Relaxed structures: P63/mmc Ru(10-10) on P4/nmm SrTiN2(001)

4 cells of Ru(10-10) on 3 of SrTiN2(001), with [1-210] along [110]; the film is strained by +1.6% and −3.6% in the plane and +0.8% along its normal. The learned potential PET-MAD placed the film on the substrate, for up to three pairs of terminations. DFT then relaxed up to 6 Å on each side of the interface, with the rest of the substrate held and the rest of the film rigid, and the same atoms of each slab alone.

The interface (N36Ru40Sr18Ti18), relaxed in r2SCAN+rVV10:
112
Lattice="3.877 3.877 0 -7.7541 3.877 0 0 0 46.08" pbc="T T F"
Sr -3.87 1.942 6.651
Sr 0.007 1.942 6.651
Sr -3.87 5.819 6.651
N -5.812 3.877 6.807
N -1.935 3.877 6.807
N 1.942 3.877 6.807
Ti -5.814 3.88 8.623
Ti -1.937 3.88 8.623
Ti 1.941 3.88 8.623
N -0.002 0.002 9.283
N -1.942 1.941 9.285
N 1.935 1.941 9.285
N -3.879 3.879 9.283
N -0.002 3.879 9.283
N -1.942 5.818 9.285
Ti -3.877 1.94 9.941
Ti 0 1.94 9.941
Ti -3.877 5.817 9.941
N -3.877 1.938 11.769
N 0 1.938 11.769
N -3.877 5.816 11.769
Sr -5.816 3.877 11.875
Sr -1.939 3.877 11.875
Sr 1.939 3.877 11.875
Sr -3.877 1.938 14.365
Sr 0 1.938 14.365
Sr -3.877 5.816 14.365
N -5.816 3.877 14.472
N -1.939 3.877 14.472
N 1.939 3.877 14.472
Ti -5.816 3.877 16.3
Ti -1.939 3.877 16.3
Ti 1.939 3.877 16.3
N 0 0 16.966
N -1.939 1.938 16.966
N 1.939 1.938 16.966
N -3.877 3.877 16.966
N 0 3.877 16.966
N -1.939 5.816 16.966
Ti -3.877 1.938 17.633
Ti 0 1.938 17.633
Ti -3.877 5.816 17.633
N -3.877 1.938 19.461
N 0 1.938 19.461
N -3.877 5.816 19.461
Sr -5.816 3.877 19.567
Sr -1.939 3.877 19.567
Sr 1.939 3.877 19.567
Sr -3.877 1.938 22.057
Sr 0 1.938 22.057
Sr -3.877 5.816 22.057
N -5.816 3.877 22.164
N -1.939 3.877 22.164
N 1.939 3.877 22.164
Ti -5.821 3.882 23.981
Ti -1.933 3.873 23.981
Ti 1.939 3.877 23.997
N -3.877 3.877 24.592
N -1.939 5.815 24.595
N -0.003 0.002 24.699
N -1.937 1.937 24.698
N 1.937 1.941 24.696
N 0.003 3.876 24.698
Ti 0 1.939 25.339
Ti -3.916 1.979 25.347
Ti -3.838 5.776 25.345
Sr 1.941 3.875 27.089
N 0.001 1.939 27.204
N -4.026 2.089 27.154
Sr -1.875 3.816 27.182
Sr -5.88 3.939 27.182
N -3.73 5.667 27.151
Ru 0.001 1.938 29.224
Ru -4.608 2.669 29.391
Ru -3.139 5.078 29.398
Ru 1.941 3.874 29.745
Ru -2.306 2.463 30.257
Ru -0.534 4.243 30.263
Ru -5.445 5.288 30.257
Ru -3.339 7.385 30.263
Ru -3.875 3.876 31.735
Ru -1.937 5.814 31.74
Ru -0.946 0.987 31.893
Ru 0.95 2.886 31.893
Ru 0.471 5.346 32.546
Ru -4.345 6.282 32.546
Ru -1.465 3.404 32.578
Ru -6.285 4.346 32.578
Ru 0.002 1.937 34.189
Ru -4.843 2.904 34.154
Ru 1.94 3.875 34.159
Ru -2.908 4.847 34.153
Ru -2.421 2.422 34.939
Ru -0.483 4.36 34.939
Ru -5.329 5.33 34.939
Ru -3.391 7.268 34.939
Ru -0.967 0.967 36.523
Ru 0.971 2.906 36.523
Ru -3.875 3.875 36.523
Ru -1.937 5.813 36.523
Ru -1.452 3.389 37.298
Ru -6.298 4.358 37.298
Ru 0.487 5.328 37.298
Ru -4.359 6.297 37.298
Ru 0.004 1.936 38.838
Ru -4.843 2.905 38.838
Ru 1.942 3.874 38.838
Ru -2.904 4.843 38.838
Ru -2.42 2.423 39.528
Ru -0.481 4.361 39.528
Ru -5.327 5.33 39.528
Ru -3.389 7.269 39.528

The strained slab of P63/mmc Ru(10-10) alone (Ru40), relaxed in r2SCAN+rVV10:
40
Lattice="3.877 3.877 0 -7.7541 3.877 0 0 0 23.04" pbc="T T F"
Ru -0.003 1.942 6.481
Ru -4.849 2.911 6.481
Ru 1.936 3.88 6.481
Ru -2.911 4.849 6.481
Ru -2.426 2.426 7.234
Ru -0.487 4.364 7.234
Ru -5.334 5.334 7.234
Ru -3.395 7.272 7.234
Ru -0.972 0.972 8.77
Ru 0.967 2.91 8.77
Ru -3.88 3.88 8.77
Ru -1.941 5.818 8.77
Ru -1.457 3.395 9.544
Ru -6.303 4.364 9.544
Ru 0.482 5.334 9.544
Ru -4.364 6.303 9.544
Ru -0.003 1.941 11.129
Ru -4.849 2.911 11.129
Ru 1.936 3.88 11.129
Ru -2.91 4.849 11.129
Ru -2.426 2.426 11.904
Ru -0.487 4.365 11.904
Ru -5.334 5.334 11.904
Ru -3.395 7.272 11.904
Ru -0.972 0.972 13.488
Ru 0.967 2.91 13.488
Ru -3.88 3.879 13.488
Ru -1.941 5.818 13.488
Ru -1.456 3.394 14.263
Ru -6.302 4.363 14.263
Ru 0.483 5.332 14.263
Ru -4.364 6.301 14.263
Ru -0.001 1.94 15.803
Ru -4.847 2.909 15.803
Ru 1.938 3.879 15.803
Ru -2.909 4.848 15.803
Ru -2.424 2.427 16.494
Ru -0.486 4.366 16.494
Ru -5.332 5.335 16.494
Ru -3.393 7.274 16.494
